Relaxed structures: Pm-3m LaZn(110) on P63/mmc Co(0001)

3 cells of LaZn(110) on 11 of Co(0001), with [1-11] along [5-4-10]; the film is strained by +2.1% and −4.2% in the plane and +1.7% along its normal. The learned potential PET-MAD placed the film on the substrate, for up to three pairs of terminations. DFT then relaxed up to 6 Å on each side of the interface, with the rest of the substrate held and the rest of the film rigid, and the same atoms of each slab alone.

The strained slab of Pm-3m LaZn(110) alone (15 La and 15 Zn atoms), relaxed in r2SCAN+rVV10:
30
Lattice="-1.2331 6.4075 0 -8.6319 -2.1358 0 0 0 24" pbc="T T F"
La -8.384 -0.052 6.69
La -3.044 3.541 6.696
La -6.331 5.01 6.684
Zn -2.419 0.336 6.849
Zn -5.766 1.809 6.843
Zn -8.957 3.155 6.854
Zn -6.741 -0.748 9.244
Zn -1.385 2.802 9.23
Zn -4.713 4.272 9.229
La -4.076 1.072 9.386
La -7.36 2.458 9.416
La -2.017 6.005 9.393
La -8.39 -0.028 12.003
Zn -2.43 0.328 12.003
Zn -5.718 1.752 12.003
Zn -9.006 3.176 12.003
La -3.046 3.532 12.003
La -6.335 4.956 12.003
La -4.066 1.045 14.602
La -7.354 2.469 14.602
La -2.011 6.029 14.602
Zn -6.737 -0.729 14.751
Zn -1.394 2.83 14.751
Zn -4.682 4.254 14.751
Zn -2.426 0.322 17.211
Zn -5.715 1.746 17.211
Zn -9.003 3.17 17.211
La -8.39 -0.032 17.315
La -3.046 3.528 17.315
La -6.335 4.952 17.315
